Relaxed surfaces of Tl3IrCl6 (P21/c)

Miller indices refer to the conventional cell with roughly a = 7.1 Å, b = 8.0 Å, c = 12.6 Å, beta = 122.9°. A slab's termination, or an adsorbate's site, needn't be the most stable one. Unless it was free, the lattice is the bulk crystal's, which may come from another functional.

A (10-2) slab (24 Cl, 4 Ir and 12 Tl atoms), relaxed in r2SCAN+rVV10 with the first 14 atoms held:
40
Lattice="8.0075 0 0 0 12.6093 0 0 0 25.2432" pbc="T T F"
Tl 3.352 5.891 10.969
Tl 0.652 12.196 10.969
Cl 5.176 3.354 11.388
Cl 6.835 9.659 11.388
Cl 3.599 0.464 11.692
Cl 0.405 6.769 11.692
Tl 0 3.884 12.622
Tl 4.004 10.189 12.622
Cl 7.603 0.999 13.552
Cl 4.409 7.304 13.552
Cl 2.831 4.413 13.855
Cl 1.172 10.718 13.855
Tl 4.656 1.876 14.274
Tl 7.356 8.181 14.274
Tl 0.239 0.204 7.445
Cl 4.492 3.427 8.147
Cl 7.794 9.876 8.171
Cl 3.019 0.401 8.404
Cl 1.245 6.85 8.487
Tl 4.87 10.313 9.009
Tl 7.215 4.509 9.05
Cl 6.028 7.256 9.323
Cl 6.114 0.79 9.51
Ir 4.065 1.914 9.884
Ir 0.064 8.278 9.911
Cl 1.985 2.955 10.27
Cl 2.102 9.329 10.469
Cl 6.106 4.743 14.775
Cl 5.989 11.117 14.974
Ir 4.068 5.794 15.332
Ir 0.061 12.158 15.359
Cl 2.111 0.673 15.733
Cl 2.025 6.816 15.921
Tl 0.867 3.76 16.234
Tl 3.211 9.563 16.193
Cl 7.023 1.062 16.84
Cl 5.248 7.222 16.756
Cl 3.79 4.196 17.073
Cl 0.489 10.646 17.096
Tl 4.243 1.259 17.798

A (11-1) slab (36 Cl, 6 Ir and 18 Tl atoms), relaxed in r2SCAN+rVV10 with the first 28 atoms held:
60
Lattice="10.2727 0 0 0.4375 10.4119 0 0 0 29.4505" pbc="T T F"
Tl 3.015 7.614 11.485
Cl 6.256 9.457 11.652
Cl 0.639 5.583 11.895
Tl 2.778 2.848 12.014
Tl 7.933 1.405 12.318
Cl 10.509 9.083 12.437
Cl 4.892 5.208 12.68
Tl 8.133 7.051 12.848
Cl 5.154 2.073 13.936
Cl 7.769 4.097 13.903
Cl 0.901 1.233 14.161
Cl 2.852 8.68 14.421
Tl 0.438 4.253 14.725
Ir 5.574 4.253 14.725
Ir 0.656 9.459 14.725
Tl 5.793 9.459 14.725
Cl 8.734 10.239 15.03
Cl 10.247 7.274 15.29
Cl 3.379 4.41 15.548
Cl 5.994 6.434 15.514
Tl 3.015 1.456 16.603
Cl 6.256 3.298 16.77
Cl 1.076 9.836 17.013
Tl 3.215 7.101 17.132
Tl 8.37 5.659 17.436
Cl 0.236 2.924 17.556
Cl 5.33 9.462 17.798
Tl 8.133 0.893 17.966
Cl 10.102 4.666 7.336
Cl 4.807 1.116 7.524
Tl 8.525 7.722 7.649
Tl 1.8 1.763 7.932
Tl 7.553 2.864 8.165
Cl 5.463 8.369 8.654
Cl 7.613 0.022 9.076
Cl 0.828 7.327 9.11
Cl 2.48 4.416 9.271
Ir 5.3 0.098 9.59
Ir 0.258 5.093 9.61
Tl 5.276 5.49 9.684
Cl 8.294 5.741 9.924
Cl 9.992 2.846 10.132
Cl 3.02 0.178 10.202
Cl 5.559 2.286 10.469
Cl 5.589 6.221 18.981
Cl 8.127 8.329 19.249
Cl 1.156 5.661 19.319
Cl 2.853 2.766 19.526
Tl 5.872 3.017 19.766
Ir 0.617 3.414 19.841
Ir 5.848 8.409 19.861
Cl 8.667 4.091 20.18
Cl 10.32 1.18 20.34
Cl 3.535 8.485 20.375
Cl 5.685 0.138 20.797
Tl 3.595 5.643 21.285
Tl 9.348 6.744 21.519
Tl 2.622 0.785 21.802
Cl 6.341 7.391 21.926
Cl 1.046 3.841 22.114

A (11-3) slab (36 Cl, 6 Ir and 18 Tl atoms), relaxed in r2SCAN+rVV10 with the first 24 atoms held:
60
Lattice="10.4211 0 0 1.4536 14.8662 0 0 0 25.6891" pbc="T T F"
Cl 1.734 12.174 10.734
Cl 1.629 5.116 11.091
Cl 5.977 13.462 11.065
Cl 5.873 6.404 11.422
Cl 1.337 1.844 11.463
Cl 11.165 9.213 11.858
Cl 9.152 3.75 12.029
Tl 8.84 6.957 12.352
Cl 3.865 10.364 12.498
Ir 0.942 3.712 12.845
Tl 6.153 3.712 12.845
Tl 3.191 7.295 12.762
Ir 1.669 11.145 12.845
Tl 6.88 11.145 12.845
Tl 9.115 0.128 12.927
Cl 9.894 11.926 13.191
Tl 3.466 0.466 13.337
Cl 3.154 3.673 13.66
Cl 2.595 13.076 13.831
Cl 0.548 5.58 14.226
Cl 6.433 1.019 14.267
Cl 0.256 2.307 14.598
Cl 7.782 8.828 14.624
Cl 1.605 10.115 14.956
Cl 5.92 8.714 7.333
Cl 5.68 1.637 7.649
Cl 7.133 13.138 7.963
Cl 5.066 5.583 8.258
Cl 2.955 0.043 8.535
Tl 3.075 3.194 8.669
Cl 8.127 6.729 8.943
Tl 4.788 11.142 8.891
Ir 5.171 0.092 9.347
Tl 7.163 3.764 9.295
Tl 0.809 7.507 9.328
Ir 5.923 7.5 9.325
Tl 0.135 0.012 9.454
Cl 3.717 8.225 9.747
Tl 8.99 11.879 10.034
Cl 7.393 0.12 10.14
Cl 6.857 9.395 10.382
Cl 4.718 1.935 10.763
Cl 7.588 5.488 14.926
Cl 6.902 12.894 15.307
Cl 4.913 7.303 15.55
Tl 4.77 10.41 15.655
Cl 10.043 14.064 15.942
Tl 1.75 7.411 16.235
Ir 7.135 7.331 16.342
Tl 5.143 3.659 16.395
Tl 2.53 14.782 16.361
Ir 7.836 14.789 16.364
Cl 4.179 0.695 16.746
Tl 8.971 11.147 16.798
Tl 9.231 4.23 17.02
Cl 9.35 7.38 17.154
Cl 7.24 1.84 17.431
Cl 6.626 9.151 17.727
Cl 6.626 5.786 18.04
Cl 7.839 13.575 18.356

A (10-1) slab (24 Cl, 4 Ir and 12 Tl atoms), relaxed in r2SCAN+rVV10 with the first 16 atoms held:
40
Lattice="8.0075 0 0 0 10.2727 0 0 0 28.3829" pbc="T T F"
Cl 4.409 2.414 11.795
Tl 0.652 7.933 12.184
Ir 4.004 0.219 12.528
Tl 4.004 5.355 12.528
Tl 7.356 2.778 12.872
Cl 3.599 8.296 13.26
Cl 1.962 0.901 13.49
Cl 1.172 5.154 13.855
Cl 5.176 0.639 14.528
Cl 5.966 4.892 14.893
Cl 7.603 7.769 15.123
Tl 3.352 3.015 15.511
Tl 0 0.438 15.855
Ir 0 5.574 15.855
Tl 4.656 8.133 16.199
Cl 0.405 3.379 16.588
Cl 1.035 4.68 7.284
Cl 5.822 4.748 8.285
Cl 7.707 7.453 8.565
Tl 3.14 3.147 8.833
Tl 0.056 0.101 9.286
Ir 7.912 5.216 9.251
Tl 4.809 7.435 9.489
Cl 0.181 3 9.983
Cl 2.016 5.729 10.218
Cl 2.864 10.059 10.492
Cl 6.758 5.71 11.276
Cl 6.042 9.792 11.533
Cl 2.039 6.274 16.85
Cl 2.755 0.082 17.106
Cl 6.868 6.007 17.891
Cl 6.02 0.064 18.165
Cl 4.184 2.793 18.4
Tl 0.806 8.63 18.894
Ir 3.908 0.577 19.132
Tl 4.06 5.691 19.097
Tl 7.144 2.645 19.549
Cl 3.703 8.612 19.818
Cl 1.819 1.045 20.098
Cl 5.038 1.113 21.099

A (10-3) slab (36 Cl, 6 Ir and 18 Tl atoms), relaxed in r2SCAN+rVV10 with the first 22 atoms held:
60
Lattice="8.0075 0 0 0 17.3614 0 0 0 28.5508" pbc="T T F"
Cl 1.172 6.878 12.328
Cl 5.176 16.473 12.285
Cl 4.409 3.539 13.106
Tl 0.652 12.763 13.063
Cl 5.966 7.505 13.196
Tl 0 0 13.291
Ir 0 8.681 13.291
Cl 2.041 9.856 13.386
Tl 7.356 4.598 13.519
Cl 3.599 13.822 13.476
Cl 2.831 0.888 14.297
Cl 6.835 10.484 14.253
Tl 3.352 6.774 15.032
Cl 7.603 14.911 15.075
Cl 6.045 1.516 15.165
Ir 4.004 2.691 15.26
Tl 4.004 11.372 15.26
Cl 1.962 3.867 15.355
Cl 0.405 7.833 15.444
Tl 4.656 15.97 15.488
Cl 5.176 4.494 16.222
Cl 1.172 12.26 16.266
Cl 7.631 4.368 7.341
Cl 1.07 1.504 8.337
Tl 0.446 6.713 8.821
Cl 5.899 2.097 9.065
Cl 4.368 15.598 9.19
Ir 7.915 3.25 9.376
Tl 0.197 12.277 9.511
Cl 1.999 4.354 9.651
Tl 7.145 16.869 9.653
Cl 2.963 12.77 10.358
Cl 6.735 5.006 10.457
Tl 3.248 1.285 10.621
Cl 7.659 9.606 11.115
Tl 3.942 5.911 11.311
Cl 6.08 13.478 11.256
Ir 4.023 14.663 11.309
Cl 1.934 15.74 11.396
Cl 0.224 2.246 11.49
Tl 4.841 10.576 11.875
Tl 0.838 0.796 16.676
Cl 4.228 9.126 17.061
Tl 7.946 5.461 17.239
Cl 5.938 12.994 17.155
Ir 0.019 14.071 17.242
Cl 2.076 15.255 17.295
Cl 3.655 1.766 17.436
Tl 7.252 10.087 17.929
Cl 2.731 6.366 18.094
Cl 6.966 15.963 18.193
Cl 6.003 7.018 18.899
Tl 3.141 11.864 18.897
Tl 4.201 16.457 19.039
Ir 3.911 8.122 19.175
Cl 0.364 13.136 19.361
Cl 1.895 9.275 19.485
Tl 4.45 4.659 19.73
Cl 5.074 9.868 20.214
Cl 3.627 7.004 21.21

A (11-1) slab (48 Cl, 8 Ir and 24 Tl atoms), relaxed in r2SCAN+rVV10 with the first 32 atoms held:
80
Lattice="10.2727 0 0 0.4375 10.4119 0 0 0 34.5686" pbc="T T F"
Cl 5.154 2.073 13.936
Cl 7.769 4.097 13.903
Cl 0.901 1.233 14.161
Cl 2.852 8.68 14.421
Tl 0.438 4.253 14.725
Ir 5.574 4.253 14.725
Ir 0.656 9.459 14.725
Tl 5.793 9.459 14.725
Cl 8.734 10.239 15.03
Cl 10.247 7.274 15.29
Cl 3.379 4.41 15.548
Cl 5.994 6.434 15.514
Tl 3.015 1.456 16.603
Cl 6.256 3.298 16.77
Cl 1.076 9.836 17.013
Tl 3.215 7.101 17.132
Tl 8.37 5.659 17.436
Cl 0.236 2.924 17.556
Cl 5.33 9.462 17.798
Tl 8.133 0.893 17.966
Cl 8.207 8.35 19.021
Cl 5.592 6.327 19.054
Cl 1.338 5.486 19.279
Cl 2.852 2.521 19.539
Ir 0.656 3.301 19.843
Tl 5.793 3.301 19.843
Tl 0.875 8.507 19.843
Ir 6.011 8.507 19.843
Cl 8.734 4.081 20.148
Cl 10.247 1.116 20.408
Cl 5.994 0.275 20.632
Cl 3.816 8.664 20.666
Cl 10.077 4.628 7.314
Cl 4.869 1.081 7.486
Tl 8.417 7.614 7.694
Tl 1.838 1.812 7.781
Tl 7.556 2.778 8.159
Cl 5.391 8.347 8.662
Cl 0.745 7.262 9.127
Cl 8.031 10.332 9.144
Cl 2.499 4.381 9.207
Ir 5.27 0.077 9.58
Ir 0.266 4.999 9.591
Tl 5.249 5.472 9.783
Cl 8.293 5.582 9.971
Cl 2.971 0.234 10.095
Cl 10.069 2.725 10.06
Cl 5.593 2.255 10.466
Tl 2.856 7.794 11.412
Cl 6.106 9.463 11.677
Cl 0.714 5.42 11.876
Tl 2.794 2.748 12.029
Tl 8.071 1.299 12.269
Cl 10.524 9.1 12.429
Cl 4.841 5.241 12.697
Tl 8.192 7.053 12.854
Tl 3.393 5.708 21.715
Cl 6.744 7.519 21.872
Cl 1.062 3.66 22.139
Tl 3.077 1.05 22.299
Tl 8.791 10.013 22.54
Cl 0.598 7.34 22.693
Cl 5.479 3.298 22.892
Tl 8.729 4.966 23.157
Cl 5.554 0.094 24.103
Cl 8.176 2.115 24.474
Cl 1.516 10.036 24.508
Cl 3.293 7.179 24.597
Tl 6.336 7.288 24.786
Ir 5.878 2.272 24.989
Ir 1.047 7.761 24.978
Cl 3.554 2.428 25.424
Cl 0.568 5.498 25.441
Cl 9.087 8.379 25.361
Cl 6.195 4.413 25.906
Tl 4.029 9.982 26.41
Tl 9.309 0.537 26.787
Tl 3.168 5.146 26.875
Cl 6.278 1.268 27.082
Cl 1.509 8.132 27.255
